Relaxed crystal structures

Ca2PbF6 (P-6), relaxed in HSE06:
{"group": "P-6", "cell": {"a": 6.252, "c": 3.554}, "sites": [["Ca", "1b", 0, 0, 0.5], ["Ca", "1c", "1/3", "2/3", 0], ["Pb", "1e", "2/3", "1/3", 0], ["F", "3j", 0.2439, 0.9872, 0], ["F", "3k", 0.5808, 0.977, 0.5]]}

TlCaF3 (R3m), relaxed in HSE06:
{"group": "R3m", "cell": {"a": 6.353, "c": 7.827}, "sites": [["Tl", "3a", 0, 0, 0.04], ["Ca", "3a", 0, 0, 0.5014], ["F", "9b", 0.4924, 0.5076, -0.0172]]}

Ca2BiF7 (Imm2), relaxed in HSE06:
{"group": "Imm2", "cell": {"a": 3.859, "b": 5.744, "c": 11.772}, "sites": [["Bi", "2a", 0, 0, 0], ["Ca", "2a", 0, 0, 0.3472], ["Ca", "2a", 0, 0, 0.6964], ["F", "2b", 0, 0.5, 0.3697], ["F", "4d", 0, 0.2312, 0.5319], ["F", "4d", 0, 0.2383, 0.1808], ["F", "4d", 0, 0.279, 0.8555]]}

Ca2LuF7 (Imm2), relaxed in HSE06:
{"group": "Imm2", "cell": {"a": 3.829, "b": 5.611, "c": 11.425}, "sites": [["Lu", "2a", 0, 0, 0], ["Ca", "2a", 0, 0, 0.3454], ["Ca", "2a", 0, 0, 0.6967], ["F", "2b", 0, 0.5, 0.3462], ["F", "4d", 0, 0.2543, 0.5256], ["F", "4d", 0, 0.2267, 0.1657], ["F", "4d", 0, 0.2778, 0.859]]}
